Relaxed structures: P63/mmc Ru(0001) on P4/nmm BaHI(001)

14 cells of Ru(0001) on 4 of BaHI(001), with [1-100] along [100]; the film is strained by +0.9% and −0.2% in the plane and +0.0% along its normal. The learned potential PET-MAD placed the film on the substrate, for up to three pairs of terminations. DFT then relaxed up to 6 Å on each side of the interface, with the rest of the substrate held and the rest of the film rigid, and the same atoms of each slab alone.

The interface (Ba24H24I24Ru84), relaxed in r2SCAN+rVV10:
156
Lattice="4.7147 0 0 0 18.8587 0 0 0 48" pbc="T T F"
I 2.357 0 7.348
I 2.357 4.715 7.348
I 2.357 9.429 7.348
I 2.357 14.144 7.348
Ba 0 2.358 8.759
Ba 0 7.073 8.759
Ba 0 11.787 8.759
Ba 0 16.502 8.759
H 0 -0.001 10.058
H 2.351 2.355 10.059
H 0 4.714 10.058
H 2.351 7.069 10.059
H 0 9.429 10.058
H 2.351 11.784 10.059
H 0 14.144 10.058
H 2.351 16.499 10.059
Ba 2.353 0.002 11.383
Ba 2.353 4.716 11.383
Ba 2.353 9.431 11.383
Ba 2.353 14.146 11.383
I 0 2.357 12.652
I 0 7.072 12.652
I 0 11.787 12.652
I 0 16.501 12.652
I 2.357 0 15.094
I 2.357 4.715 15.094
I 2.357 9.429 15.094
I 2.357 14.144 15.094
Ba 0 2.357 16.391
Ba 0 7.072 16.391
Ba 0 11.787 16.391
Ba 0 16.501 16.391
H 0 0 17.723
H 2.357 2.357 17.723
H 0 4.715 17.723
H 2.357 7.072 17.723
H 0 9.429 17.723
H 2.357 11.787 17.723
H 0 14.144 17.723
H 2.357 16.501 17.723
Ba 2.357 0 19.055
Ba 2.357 4.715 19.055
Ba 2.357 9.429 19.055
Ba 2.357 14.144 19.055
I 0 2.357 20.352
I 0 7.072 20.352
I 0 11.787 20.352
I 0 16.501 20.352
I 2.357 0 22.794
I 2.357 4.715 22.794
I 2.357 9.429 22.794
I 2.357 14.144 22.794
Ba 0.022 2.359 24.049
Ba 0.004 7.072 24.044
Ba 4.696 11.788 24.036
Ba 0.001 16.5 24.042
H 0.033 0.002 25.388
H 2.397 2.358 25.406
H 0.037 4.712 25.393
H 2.363 7.073 25.391
H 4.688 9.442 25.378
H 2.321 11.788 25.39
H 4.683 14.133 25.379
H 2.359 16.499 25.389
Ba 2.406 4.723 26.734
Ba 2.322 9.437 26.711
Ba 2.316 14.14 26.716
Ba 2.4 18.85 26.725
I 0.126 2.352 27.843
I 0.015 7.105 27.801
I 4.586 11.788 27.825
I 4.713 16.475 27.798
Ru 1.163 0.952 30.241
Ru 3.48 2.33 30.233
Ru 1.161 3.709 30.239
Ru 3.48 5.016 30.245
Ru 1.16 6.339 30.226
Ru 3.486 7.725 30.222
Ru 3.494 10.401 30.221
Ru 1.179 11.758 30.226
Ru 3.494 13.117 30.22
Ru 3.487 15.793 30.221
Ru 1.162 17.178 30.225
Ru 3.481 18.503 30.244
Ru 1.193 9.079 30.258
Ru 1.195 14.441 30.259
Ru 4.293 0.972 32.285
Ru 1.93 2.33 32.268
Ru 4.293 3.688 32.286
Ru 1.954 5.022 32.267
Ru 4.299 6.362 32.292
Ru 1.937 7.721 32.262
Ru 4.301 9.069 32.276
Ru 1.952 10.407 32.259
Ru 4.315 11.759 32.297
Ru 1.952 13.112 32.259
Ru 4.301 14.451 32.275
Ru 1.939 15.798 32.262
Ru 4.301 17.156 32.293
Ru 1.954 18.497 32.266
Ru 1.154 0.983 34.407
Ru 3.513 2.33 34.396
Ru 1.153 3.676 34.406
Ru 3.513 5.025 34.404
Ru 1.154 6.37 34.403
Ru 3.514 7.719 34.393
Ru 1.16 9.064 34.408
Ru 3.516 10.412 34.393
Ru 1.158 11.759 34.402
Ru 3.516 13.107 34.392
Ru 1.16 14.454 34.408
Ru 3.515 15.8 34.393
Ru 1.154 17.148 34.403
Ru 3.513 18.494 34.403
Ru 4.303 0.983 36.541
Ru 1.945 2.33 36.541
Ru 4.303 3.677 36.541
Ru 1.945 5.024 36.541
Ru 4.303 6.371 36.541
Ru 1.945 7.718 36.541
Ru 4.303 9.065 36.541
Ru 1.945 10.412 36.541
Ru 4.303 11.759 36.541
Ru 1.945 13.106 36.541
Ru 4.303 14.453 36.541
Ru 1.945 15.8 36.541
Ru 4.303 17.148 36.541
Ru 1.945 18.494 36.541
Ru 1.155 0.984 38.69
Ru 3.512 2.331 38.69
Ru 1.155 3.678 38.69
Ru 3.512 5.025 38.69
Ru 1.155 6.372 38.69
Ru 3.512 7.719 38.69
Ru 1.155 9.066 38.69
Ru 3.512 10.413 38.69
Ru 1.155 11.76 38.69
Ru 3.512 13.107 38.69
Ru 1.155 14.454 38.69
Ru 3.512 15.801 38.69
Ru 1.155 17.148 38.69
Ru 3.512 18.495 38.69
Ru 4.306 0.984 40.739
Ru 1.949 2.331 40.739
Ru 4.306 3.678 40.739
Ru 1.949 5.025 40.739
Ru 4.306 6.372 40.739
Ru 1.949 7.719 40.739
Ru 4.306 9.066 40.739
Ru 1.949 10.413 40.739
Ru 4.306 11.76 40.739
Ru 1.949 13.107 40.739
Ru 4.306 14.454 40.739
Ru 1.949 15.802 40.739
Ru 4.306 17.148 40.739
Ru 1.949 18.496 40.739

The strained slab of P63/mmc Ru(0001) alone (Ru84), relaxed in r2SCAN+rVV10:
84
Lattice="4.7147 0 0 0 18.8587 0 0 0 24" pbc="T T F"
Ru 1.16 0.983 6.754
Ru 3.517 2.33 6.754
Ru 1.16 3.677 6.754
Ru 3.517 5.024 6.754
Ru 1.16 6.371 6.754
Ru 3.517 7.718 6.754
Ru 1.16 9.065 6.754
Ru 3.517 10.412 6.754
Ru 1.16 11.759 6.754
Ru 3.517 13.107 6.754
Ru 1.16 14.454 6.754
Ru 3.517 15.801 6.754
Ru 1.16 17.148 6.754
Ru 3.517 18.495 6.754
Ru 4.309 0.983 8.792
Ru 1.952 2.33 8.792
Ru 4.309 3.677 8.792
Ru 1.952 5.024 8.792
Ru 4.309 6.371 8.792
Ru 1.952 7.718 8.792
Ru 4.309 9.065 8.792
Ru 1.952 10.412 8.792
Ru 4.309 11.759 8.792
Ru 1.952 13.106 8.792
Ru 4.309 14.453 8.792
Ru 1.952 15.8 8.792
Ru 4.309 17.148 8.792
Ru 1.952 18.495 8.792
Ru 1.164 0.983 10.916
Ru 3.521 2.33 10.916
Ru 1.164 3.677 10.916
Ru 3.521 5.024 10.916
Ru 1.164 6.371 10.916
Ru 3.521 7.718 10.916
Ru 1.164 9.065 10.916
Ru 3.521 10.412 10.916
Ru 1.164 11.759 10.916
Ru 3.521 13.106 10.916
Ru 1.164 14.453 10.916
Ru 3.521 15.8 10.916
Ru 1.164 17.148 10.916
Ru 3.521 18.495 10.916
Ru 4.309 0.983 13.056
Ru 1.952 2.33 13.056
Ru 4.309 3.677 13.056
Ru 1.952 5.024 13.056
Ru 4.309 6.371 13.056
Ru 1.952 7.718 13.056
Ru 4.309 9.065 13.056
Ru 1.952 10.412 13.056
Ru 4.309 11.759 13.056
Ru 1.952 13.107 13.056
Ru 4.309 14.454 13.056
Ru 1.952 15.801 13.056
Ru 4.309 17.148 13.056
Ru 1.952 18.495 13.056
Ru 1.161 0.984 15.204
Ru 3.519 2.331 15.204
Ru 1.161 3.678 15.204
Ru 3.519 5.025 15.204
Ru 1.161 6.372 15.204
Ru 3.519 7.719 15.204
Ru 1.161 9.066 15.204
Ru 3.519 10.413 15.204
Ru 1.161 11.76 15.204
Ru 3.519 13.107 15.204
Ru 1.161 14.454 15.204
Ru 3.519 15.801 15.204
Ru 1.161 17.148 15.204
Ru 3.519 18.495 15.204
Ru 4.313 0.984 17.254
Ru 1.956 2.331 17.254
Ru 4.313 3.678 17.254
Ru 1.956 5.025 17.254
Ru 4.313 6.372 17.254
Ru 1.956 7.719 17.254
Ru 4.313 9.066 17.254
Ru 1.956 10.414 17.254
Ru 4.313 11.761 17.254
Ru 1.956 13.108 17.254
Ru 4.313 14.455 17.254
Ru 1.956 15.802 17.254
Ru 4.313 17.149 17.254
Ru 1.956 18.496 17.254
